Relaxed surfaces of SiO2 (C2/m)

Miller indices refer to the conventional cell with roughly a = 10.3 Å, b = 15.0 Å, c = 8.9 Å, beta = 105.4°. A slab's termination, or an adsorbate's site, needn't be the most stable one. Unless it was free, the lattice is the bulk crystal's, which may come from another functional.

A (20-1) slab (72 O and 36 Si atoms), relaxed in r2SCAN:
108
Lattice="11.7951 0 0 2.1238 11.6023 0 0 0 28.6115" pbc="T T F"
O 11.211 6.763 7.516
O 7.726 3.086 7.878
O 7.053 7.955 8.063
O 9.128 5.35 8.679
Si 10.301 6.543 8.724
Si 7.877 4.41 8.882
O 6.524 5.337 8.875
O 4.616 7.036 8.987
Si 6.267 6.91 9.053
O 2.828 8.992 9.141
O 9.269 1.242 9.18
Si 7.877 2.072 9.169
Si 3.132 7.462 9.167
O 9.464 7.872 9.319
O 6.701 0.993 9.392
O 2.021 6.419 9.402
Si 7.998 8.465 9.364
O 8.028 10.048 9.654
O 13.293 11.136 9.787
O 11.157 6.084 10.097
Si 10.46 0.936 10.199
O 11.571 2.104 10.156
O 7.915 3.374 10.201
Si 2.717 10.213 10.241
O 4.118 10.987 10.242
Si 8.036 11.524 10.306
O 4.389 0.433 10.41
O 6.952 7.599 10.383
O 1.259 4.253 10.52
Si 12.659 5.808 10.453
O 2.302 1.912 10.913
Si 2.932 0.44 11.048
Si 0.947 2.776 11.037
O 9.886 0.781 11.697
O 2.483 9.479 11.657
O 1.226 6.553 11.836
O 8.7 11.473 11.783
O 3.001 0.002 12.602
O 12.28 2.825 12.584
Si 9.83 0.333 13.245
Si 2.128 9.576 13.248
Si 6.748 0.362 13.309
Si 1.647 6.565 13.38
O 12.586 10.456 13.417
O 6.2 1.882 13.46
O 3.024 5.725 13.499
O 8.306 0.32 13.735
O 1.893 8.098 13.823
O 3.368 10.254 14.023
O 10.699 1.374 14.127
Si 12.088 2.199 14.058
Si 4.431 11.472 14.06
O 4.924 4.063 14.181
O 12.297 5.926 14.306
O 8.076 10.99 14.306
O 1.539 1.241 14.43
O 5.268 6.679 14.485
Si 6.134 3.06 14.552
O 7.524 3.886 14.588
Si 4.206 5.461 14.554
O 9.91 4.949 14.788
O 6.735 8.843 14.876
O 12.041 3.41 15.112
Si 11.463 4.915 15.231
O 7.789 6.458 15.195
O 5.578 11.195 15.151
Si 6.975 10.382 15.302
Si 8.414 4.984 15.364
Si 6.448 7.346 15.367
O 5.88 2.401 16.009
O 3.556 5.385 16.027
O 11.55 5.327 16.776
O 7.488 10.463 16.829
O 5.998 7.372 16.914
O 8.446 4.617 16.955
Si 5.461 2.548 17.563
Si 3.521 4.921 17.574
O 4.127 3.433 17.698
O 2.011 4.88 18.092
O 5.205 1.114 18.201
Si 12.348 5.549 18.159
O 11.614 11.485 18.229
Si 7.558 11.126 18.305
O 6.668 3.281 18.37
Si 7.682 4.519 18.371
Si 5.741 6.834 18.413
O 3.801 9.777 18.41
O 4.392 5.953 18.455
O 12.347 7.076 18.515
O 6.993 5.885 18.824
O 9.012 10.868 18.957
O 11.539 4.521 19.209
O 6.362 10.543 19.219
Si 10.574 10.612 19.248
O 10.893 9.064 19.292
Si 10.313 3.616 19.444
O 5.654 8.062 19.431
Si 5.089 9.58 19.443
O 8.863 4.19 19.47
Si 10.291 0.432 19.558
O 10.464 2.08 19.625
Si 2.789 10.001 19.729
O 2.121 11.499 19.737
Si 12.05 8 19.888
O 1.64 8.939 19.933
O 11.246 11.45 20.549
O 4.119 9.911 20.734
O 11.67 7.145 21.096

A (20-1) slab (72 O and 36 Si atoms), relaxed in r2SCAN with the first 62 atoms held:
108
Lattice="11.7951 0 0 2.1238 11.6023 0 0 0 29.7248" pbc="T T F"
O 6.808 5.675 11.244
Si 7.793 1.693 11.432
Si 3.068 7.36 11.432
O 7.821 3.291 11.64
O 4.646 7.101 11.64
O 9.391 5.387 11.703
O 6.989 8.267 11.703
O 9.225 1.062 11.824
Si 10.391 6.649 11.807
O 2.706 8.883 11.824
Si 8.411 9.023 11.807
O 9.563 7.971 12.214
O 6.641 1.102 12.381
O 2.28 6.334 12.381
O 13.277 11.067 12.547
O 11.491 6.374 12.937
O 8.339 10.156 12.937
Si 10.325 0.787 12.954
Si 2.633 10.015 12.954
O 4.275 0.335 13.122
O 11.325 2.05 13.058
O 1.099 4.145 13.122
O 4.055 10.771 13.058
Si 5.853 0.076 13.329
Si 1.128 5.743 13.329
O 2.112 1.761 13.517
Si 2.808 0.326 13.764
Si 0.826 2.703 13.764
O 9.587 0.558 14.374
O 2.275 9.33 14.374
O 6.253 0.297 14.862
O 1.418 6.098 14.862
O 2.92 0.036 15.351
O 0.561 2.866 15.351
Si 9.699 0.267 15.961
Si 2.009 9.492 15.961
O 12.518 10.435 16.207
Si 6.654 0.518 16.396
Si 1.707 6.452 16.396
O 8.232 0.258 16.603
O 1.736 8.051 16.603
O 10.575 1.425 16.667
O 3.305 10.146 16.667
O 6.292 2.04 16.788
Si 11.998 2.181 16.77
O 3.14 5.822 16.788
Si 4.305 11.409 16.77
O 1.354 1.129 17.178
O 12.351 5.862 17.344
O 7.99 11.094 17.344
O 5.068 4.224 17.51
Si 6.219 3.172 17.918
O 11.925 3.313 17.901
Si 4.24 5.547 17.918
O 5.406 11.133 17.901
O 7.641 3.928 18.022
O 5.24 6.809 18.022
O 9.985 5.095 18.085
O 6.809 8.905 18.085
Si 11.563 4.835 18.292
Si 6.838 10.503 18.292
O 7.822 6.52 18.481
O 8.93 4.006 6.902
O 5.549 8.063 6.902
O 7.429 1.972 7.207
O 3.278 6.953 7.207
O 7.489 6.243 7.585
Si 8.676 5.196 7.945
Si 6.673 7.598 7.945
O 10.06 6.076 8.091
O 7.788 8.801 8.091
O 12.485 7.138 8.154
O 9.269 10.996 8.154
Si 7.378 0.956 8.348
Si 2.268 7.086 8.348
O 10.394 8.664 8.582
Si 10.983 7.171 8.794
Si 9.031 9.513 8.794
O 8.357 4.568 9.415
O 5.998 7.398 9.415
O 7.499 1.303 9.891
O 2.632 7.142 9.891
O 11.134 6.88 10.383
O 8.773 9.713 10.383
Si 8.094 4.738 10.982
Si 6.118 7.109 10.982
Si 8.512 5.086 18.736
Si 6.536 7.457 18.736
O 5.862 2.498 19.351
O 3.513 5.316 19.351
O 11.994 5.054 19.843
O 7.131 10.888 19.843
O 8.629 4.801 20.303
O 6.276 7.623 20.303
Si 5.657 2.693 20.949
Si 3.667 5.079 20.949
O 4.373 3.645 21.207
Si 12.333 4.931 21.417
Si 7.071 11.244 21.417
O 5.3 1.213 21.568
O 6.977 3.267 21.648
O 2.148 4.995 21.568
O 4.469 6.274 21.648
Si 7.978 4.576 21.783
Si 5.937 7.024 21.783
O 7.007 5.841 22.096
O 9.186 4.367 22.8
O 5.95 8.25 22.8

A (20-1) slab (72 O and 36 Si atoms), relaxed in r2SCAN with the first 62 atoms held:
108
Lattice="11.7951 0 0 2.1238 11.6023 0 0 0 29.7248" pbc="T T F"
O 6.808 5.675 11.244
Si 7.793 1.693 11.432
Si 3.068 7.36 11.432
O 7.821 3.291 11.64
O 4.646 7.101 11.64
O 9.391 5.387 11.703
O 6.989 8.267 11.703
O 9.225 1.062 11.824
Si 10.391 6.649 11.807
O 2.706 8.883 11.824
Si 8.411 9.023 11.807
O 9.563 7.971 12.214
O 6.641 1.102 12.381
O 2.28 6.334 12.381
O 13.277 11.067 12.547
O 11.491 6.374 12.937
O 8.339 10.156 12.937
Si 10.325 0.787 12.954
Si 2.633 10.015 12.954
O 4.275 0.335 13.122
O 11.325 2.05 13.058
O 1.099 4.145 13.122
O 4.055 10.771 13.058
Si 5.853 0.076 13.329
Si 1.128 5.743 13.329
O 2.112 1.761 13.517
Si 2.808 0.326 13.764
Si 0.826 2.703 13.764
O 9.587 0.558 14.374
O 2.275 9.33 14.374
O 6.253 0.297 14.862
O 1.418 6.098 14.862
O 2.92 0.036 15.351
O 0.561 2.866 15.351
Si 9.699 0.267 15.961
Si 2.009 9.492 15.961
O 12.518 10.435 16.207
Si 6.654 0.518 16.396
Si 1.707 6.452 16.396
O 8.232 0.258 16.603
O 1.736 8.051 16.603
O 10.575 1.425 16.667
O 3.305 10.146 16.667
O 6.292 2.04 16.788
Si 11.998 2.181 16.77
O 3.14 5.822 16.788
Si 4.305 11.409 16.77
O 1.354 1.129 17.178
O 12.351 5.862 17.344
O 7.99 11.094 17.344
O 5.068 4.224 17.51
Si 6.219 3.172 17.918
O 11.925 3.313 17.901
Si 4.24 5.547 17.918
O 5.406 11.133 17.901
O 7.641 3.928 18.022
O 5.24 6.809 18.022
O 9.985 5.095 18.085
O 6.809 8.905 18.085
Si 11.563 4.835 18.292
Si 6.838 10.503 18.292
O 7.822 6.52 18.481
O 8.928 4.02 6.891
O 5.562 8.058 6.891
O 7.326 1.981 7.215
O 3.267 6.85 7.215
O 7.487 6.241 7.594
Si 8.678 5.199 7.946
Si 6.677 7.6 7.946
O 10.056 6.083 8.101
O 7.794 8.796 8.101
O 12.483 7.133 8.154
O 9.264 10.995 8.154
Si 7.339 0.959 8.35
Si 2.265 7.047 8.35
O 10.401 8.67 8.588
Si 10.986 7.175 8.799
Si 9.036 9.514 8.799
O 8.361 4.563 9.414
O 5.994 7.403 9.414
O 7.499 1.301 9.892
O 2.63 7.143 9.892
O 11.139 6.883 10.387
O 8.776 9.718 10.387
Si 8.095 4.737 10.981
Si 6.117 7.11 10.981
Si 8.512 5.086 18.737
Si 6.536 7.457 18.737
O 5.861 2.498 19.35
O 3.512 5.315 19.35
O 11.995 5.055 19.843
O 7.132 10.889 19.843
O 8.629 4.8 20.304
O 6.276 7.624 20.304
Si 5.653 2.691 20.948
Si 3.665 5.076 20.948
O 4.368 3.641 21.206
Si 12.332 4.943 21.418
Si 7.083 11.241 21.418
O 5.303 1.212 21.569
O 6.97 3.272 21.646
O 2.147 4.998 21.569
O 4.473 6.267 21.646
Si 7.975 4.575 21.783
Si 5.937 7.021 21.783
O 7.014 5.846 22.1
O 9.174 4.356 22.81
O 5.936 8.24 22.81

A (100) slab (72 O and 36 Si atoms), relaxed in r2SCAN with the first 48 atoms held:
108
Lattice="8.9385 0 0 0 15.1045 0 0 0 30.0043" pbc="T T F"
O 5.432 7.552 11.282
Si 5.03 6.007 11.504
Si 5.03 9.098 11.504
O 1.295 5.71 11.891
O 1.295 9.395 11.891
O 7.535 3.406 12.486
O 7.535 11.699 12.486
O 4.836 5.71 13.081
O 4.836 9.395 13.081
Si 1.101 6.007 13.469
Si 1.101 9.098 13.469
O 0.699 7.552 13.691
Si 8.058 3.689 13.976
O 8.855 5.091 14.037
O 8.855 10.014 14.037
Si 8.058 11.415 13.976
O 2.469 5.677 14.258
O 2.469 9.427 14.258
O 0.104 2.48 14.385
O 0.104 12.625 14.385
Si 4.037 6.005 14.457
Si 4.037 9.1 14.457
O 4.22 7.552 14.875
O 6.833 3.776 15.002
O 6.833 11.328 15.002
O 0.507 0 15.129
Si 0.69 1.547 15.548
Si 0.69 13.557 15.548
O 4.623 5.072 15.62
O 4.623 10.032 15.62
O 2.258 1.875 15.746
O 2.258 13.229 15.746
O 4.811 2.462 15.967
Si 5.607 3.863 16.028
Si 5.607 11.242 16.028
O 4.811 12.643 15.967
O 4.029 0 16.314
Si 3.627 1.545 16.536
Si 3.627 13.559 16.536
O 8.83 1.842 16.923
O 8.83 13.262 16.923
O 6.131 4.147 17.518
O 6.131 10.958 17.518
O 3.432 1.842 18.113
O 3.432 13.262 18.113
Si 8.635 1.545 18.5
Si 8.635 13.559 18.5
O 8.233 0 18.722
O 4.119 1.622 8.705
O 4.119 13.483 8.705
O 1.5 2.516 9.093
Si 0.579 3.831 9.056
Si 0.579 11.273 9.056
O 1.5 12.589 9.093
O 1.99 0 9.202
O 1.474 5.128 9.348
O 1.474 9.977 9.348
Si 2.647 1.459 9.451
Si 2.647 13.646 9.451
O 8.228 3.69 9.982
O 8.228 11.414 9.982
O 1.961 7.552 10.106
Si 4.857 1.472 10.195
Si 4.857 13.632 10.195
O 5.51 0 10.39
Si 2.113 6.015 10.544
Si 2.113 9.09 10.544
O 5.952 2.556 10.558
O 5.952 12.548 10.558
O 3.674 5.641 10.695
O 3.674 9.463 10.695
O 3.371 1.6 10.935
O 6.243 5.125 10.918
O 6.243 9.98 10.918
O 3.371 13.505 10.935
Si 6.982 3.702 11.025
Si 6.982 11.402 11.025
O 1.03 5.958 18.409
O 1.03 9.147 18.409
O 7.417 2.418 19.031
Si 6.63 3.816 19.025
Si 6.63 11.288 19.025
O 7.417 12.686 19.031
O 1.062 1.904 19.266
O 1.062 13.2 19.266
O 8.006 7.552 19.419
Si 2.623 1.553 19.498
O 7.617 4.991 19.476
Si 8.735 6.108 19.52
Si 8.735 8.996 19.52
O 7.617 10.114 19.476
Si 2.623 13.552 19.498
O 3.207 4.94 19.716
Si 2.122 6.1 19.666
O 2.851 7.552 19.651
Si 2.122 9.004 19.666
O 3.207 10.165 19.716
O 2.778 0 19.888
O 5.433 3.69 20.056
O 5.433 11.414 20.056
O 3.213 2.481 20.655
Si 3.982 3.911 20.728
Si 3.982 11.193 20.728
O 3.213 12.624 20.655
O 0.881 6.021 20.762
O 0.881 9.084 20.762
O 4.061 4.498 22.21
O 4.061 10.606 22.21

A (110) slab (48 O and 24 Si atoms), relaxed in r2SCAN with the first 32 atoms held:
72
Lattice="8.9385 0 0 1.4038 9.0748 0 0 0 30.2644" pbc="T T F"
O 7.618 2.909 11.121
O 5.277 6.532 11.482
O 2.699 1.863 11.574
Si 6.845 6.695 11.829
Si 8.415 4.041 11.949
O 3.506 8.407 12.049
O 7.43 5.274 12.28
O 6.24 1.203 12.564
Si 2.504 0.742 12.722
O 7.028 7.751 13.035
O 8.938 3.451 13.346
Si 5.441 0.195 13.545
O 3.873 0.578 13.561
O 1.32 1.189 13.703
Si 0.524 2.389 14.429
O 6.027 0.327 15.03
O 8.237 1.748 15.235
O 1.508 3.169 15.439
Si 7.011 1.107 16.04
O 6.214 2.307 16.766
O 3.662 2.917 16.908
Si 2.094 3.3 16.924
O 7.535 0.045 17.123
O 1.911 4.82 17.434
Si 5.03 2.754 17.747
O 1.295 2.292 17.905
O 1.508 7.297 18.189
O 5.432 4.163 18.42
Si 9.462 8.53 18.52
Si 2.094 5.876 18.64
O 4.836 1.632 18.896
O 3.662 6.038 18.987
O 2.151 7.331 6.669
O 4.211 8.737 7.019
Si 1.299 7.039 7.898
O 9.004 7.92 8.39
Si 4.821 8.82 8.478
O 6.401 8.383 8.57
O 1.438 5.755 8.836
O 3.364 1.256 9.109
Si 7.779 8.327 9.371
O 3.997 7.839 9.522
O 2.879 3.774 9.789
O 6.761 0.679 10.03
Si 3.498 2.36 10.249
Si 1.953 5.024 10.186
O 7.681 7.215 10.548
O 5.05 2.598 10.655
Si 3.901 7.235 11.007
Si 6.411 1.848 11.078
O 0.703 4.53 11.053
O 2.751 6.112 11.069
O 6.202 6.604 19.155
O 8.916 0.588 19.338
Si 5.089 5.456 19.268
Si 1.203 1.636 19.392
O 8.336 8.005 19.56
O 2.57 0.904 19.896
O 1.401 5.338 20.035
Si 4.136 1.124 20.251
Si 6.995 7.473 20.269
O 0.986 2.793 20.509
O 6.153 8.781 20.748
O 4.915 4.946 20.761
Si 1.318 4.213 21.213
O 4.439 2.275 21.381
O 7.202 6.434 21.532
Si 4.459 3.845 21.805
O 2.796 4.156 22.033
O 8.858 4.482 22.105
Si 7.331 5.074 22.447
O 5.933 4.117 22.706

A (13-1) slab (72 O and 36 Si atoms), relaxed in r2SCAN with the first 41 atoms held:
108
Lattice="11.7834 0 0 1.0844 13.7164 0 0 0 26.3401" pbc="T T F"
O 2.639 4.749 10.981
O 6.206 0.116 11.074
O 9.617 9.344 11.063
Si 7.159 12.236 11.119
O 6.434 2.7 11.204
O 6.662 5.284 11.334
Si 6.793 6.88 11.289
O 4.336 9.772 11.345
O 10.229 0.651 11.427
O 8.179 7.331 11.982
Si 6.195 3.971 12.147
O 5.547 7.54 12.08
Si 9.164 8.543 12.388
Si 3.106 4.519 12.508
O 4.651 4.089 12.564
Si 4.788 8.869 12.603
O 7.179 11.768 12.662
Si 10.359 1.237 12.912
O 11.745 2.052 13.054
O 10.462 7.942 13.109
O 9.113 2.224 13.207
O 2.245 3.328 13.171
O 2.868 5.886 13.306
O 3.49 8.443 13.44
O 8.405 9.547 13.404
O 7.056 3.83 13.502
O 5.773 9.72 13.557
Si 7.159 10.534 13.7
O 10.339 0.003 13.949
Si 0.947 2.903 14.008
O 1.084 7.683 14.047
Si 2.629 7.253 14.103
Si 8.354 3.229 14.223
O 11.972 4.232 14.531
Si 11.323 7.8 14.464
O 9.34 4.441 14.63
O 7.29 11.121 15.184
O 1.4 2 15.266
Si 10.726 4.892 15.322
O 10.856 6.488 15.277
O 11.085 9.072 15.407
O 2.864 10.092 6.836
O 0.982 1.694 7.245
Si 4.205 4.953 7.183
O 6.6 7.846 7.166
O 4.745 3.391 7.281
O 2.946 12.773 7.257
O 3.58 0.996 7.655
Si 2.037 0.532 7.819
Si 2.725 11.259 7.851
Si 4.469 2.168 8.329
O 3.055 5.047 8.365
O 1.118 11.368 8.418
Si 6.738 8.478 8.605
Si 0.532 2.047 8.8
O 8.136 9.348 8.82
Si 11.479 11.722 8.843
O 5.851 1.56 8.88
O 5.566 9.528 9.023
O 10.416 10.593 8.961
O 11.019 13.178 9.142
O 10.74 1.946 9.157
O 1.076 3.485 9.286
O 3.525 11.179 9.267
O 1.427 0.768 9.363
O 3.632 2.797 9.571
Si 2.582 4.037 9.557
O 8.238 1.343 9.833
O 6.777 7.325 9.757
Si 9.054 10.176 9.803
Si 9.766 0.911 9.914
Si 4.806 10.54 9.996
Si 6.674 1.433 10.264
O 8.418 11.569 10.324
O 5.791 11.767 10.418
Si 11.393 13.294 15.515
O 7.902 2.469 15.564
O 3.168 6.948 15.586
O 11.022 11.714 15.568
O 4.945 0.393 16.12
O 1.084 13.583 16.129
O 4.213 9.253 16.235
O 9.184 0.365 16.347
Si 10.743 10.335 16.349
O 4.469 12.016 16.457
Si 0.924 1.152 16.555
O 10.796 4.397 16.844
Si 7.664 10.984 16.751
Si 8.381 1.676 16.886
Si 3.567 7.832 16.872
O 9.184 10.269 16.889
Si 4.765 13.526 17.015
Si 4.642 10.543 17.08
O 2.3 0.584 17.193
O 1.992 8.367 17.325
O 7.909 12.461 17.33
Si 5.955 0.109 17.418
O 6.258 10.396 17.458
O 12.039 10.366 17.5
O 11.888 2.081 17.556
O 7.032 1.258 17.691
Si 1.766 9.875 17.66
O 9.318 2.521 17.855
Si 10.79 3.232 17.988
O 3.106 10.653 18.043
O 4.392 7.274 18.057
O 5.716 13.534 18.379
O 11.077 3.794 19.437

A (110) slab (96 O and 48 Si atoms), relaxed in r2SCAN with the first 66 atoms held:
144
Lattice="9.1827 0 0 -2.7329 17.6669 0 0 0 30.4691" pbc="T T F"
O 2.673 1.749 11.121
O 1.306 10.583 11.121
O 5.895 4.617 11.482
O 4.529 13.451 11.482
O 0.887 6.451 11.574
O -0.479 15.284 11.574
Si 6.296 3.092 11.829
Si 4.929 11.926 11.829
Si 3.913 1.135 11.949
Si 2.547 9.969 11.949
O 7.478 6.654 12.049
O 6.111 15.487 12.049
O 4.981 2.297 12.28
O 3.615 11.13 12.28
O 0.777 2.851 12.564
O -0.59 11.685 12.564
Si -0.251 6.472 12.722
Si -1.617 15.305 12.722
O 7.367 3.073 13.035
O 6.001 11.906 13.035
O 3.41 0.528 13.346
O 2.044 9.361 13.346
Si -0.341 3.486 13.545
Si -1.708 12.32 13.545
O -0.203 5.094 13.561
O -1.569 13.928 13.561
O 0.01 7.71 13.703
O -1.356 16.544 13.703
Si 1.074 8.681 14.429
Si -0.292 17.515 14.429
O -0.122 2.928 15.03
O -1.489 11.761 15.03
O 1.62 0.961 15.235
O 0.254 9.794 15.235
O 1.996 7.827 15.439
O 0.629 16.661 15.439
Si 0.799 2.074 16.04
Si -0.567 10.907 16.04
O 1.863 3.045 16.766
O 0.497 11.878 16.766
O 2.076 5.661 16.908
Si 2.215 7.269 16.924
O 0.71 14.494 16.908
Si 0.849 16.102 16.924
O -0.171 1.394 17.123
O -1.537 10.228 17.123
O 3.689 7.682 17.434
O 2.322 16.515 17.434
Si 2.124 4.283 17.747
Si 0.758 13.117 17.747
O 1.097 7.904 17.905
O -0.27 16.737 17.905
O 6.075 8.458 18.189
O 4.709 17.292 18.189
O 3.578 4.101 18.42
O 2.212 12.935 18.42
Si 8.509 0.787 18.52
Si 7.143 9.62 18.52
Si 4.76 7.663 18.64
Si 3.394 16.496 18.64
O 0.986 4.304 18.896
O -0.38 13.137 18.896
O 5.161 6.138 18.987
O 3.794 14.971 18.987
O 0.567 0.172 19.348
O -0.799 9.006 19.348
O 6.661 14.519 6.942
O 7.333 6.973 7.621
O 4.867 2.099 7.873
Si 5.96 1.112 8.222
O 7.536 1.576 8.212
Si 6.814 13.954 8.345
O 6.569 12.249 8.452
Si 6.394 7.917 8.64
O 7.75 4.224 8.67
Si 7.95 5.819 8.66
O 6.812 9.434 8.824
O 3.073 17.298 8.777
O 4.799 7.841 8.872
O 0.292 6.048 9.093
O -0.903 14.193 9.137
Si 7.992 2.686 9.286
Si 6.769 11.043 9.451
O 5.797 14.58 9.528
O 2.77 6.566 9.747
O 6.819 6.527 9.755
O 1.403 15.448 9.771
O 0.273 2.417 9.923
O -0.938 11.096 10.078
Si 2.541 16.521 10.124
Si 1.457 5.788 10.225
Si 3.872 7.636 10.214
Si 0.152 14.53 10.264
O 6.928 2.483 10.492
O 1.86 4.266 10.553
O 5.608 11.065 10.599
O 0.759 13.106 10.787
O 3.833 15.875 10.824
O 3.208 8.89 10.922
Si 5.104 14.862 10.917
Si 1.414 2.774 11.049
O 4.656 0.014 11.081
Si 0.13 11.67 11.121
Si 6.201 6.153 11.276
O 4.876 7.019 11.357
O 6.18 3.736 19.112
Si 4.855 4.602 19.193
Si -0.99 16.752 19.348
Si 0.46 7.981 19.42
O 6.4 10.741 19.388
O 7.849 1.865 19.547
O 4.49 12.547 19.645
Si 3.22 13.56 19.552
O -1.619 15.316 19.682
O 0.014 6.489 19.916
O 2.716 17.357 19.871
O 4.128 8.272 19.977
Si 0.416 4.967 20.245
Si -1.011 13.892 20.205
Si 7.185 3.119 20.255
Si 5.782 11.901 20.345
O 0.079 17.326 20.391
O 1.6 8.338 20.546
O 4.238 4.228 20.714
O 8.286 4.189 20.722
O 6.92 12.974 20.699
O 2.526 13.842 20.941
Si 1.554 17.379 21.018
Si 3.064 8.069 21.183
O 0.043 14.229 21.332
O 1.581 4.707 21.376
O 4.244 1.321 21.645
O 6.257 2.914 21.598
O 5.25 11.124 21.692
Si 4.662 2.838 21.829
Si 3.107 4.936 21.809
O 3.307 6.532 21.799
O 1.755 16.173 22.017
Si 1.51 14.468 22.124
Si 5.096 9.643 22.247
O 3.52 9.179 22.257
O 6.189 8.656 22.596
O 3.723 3.782 22.848
O 1.662 13.903 23.527
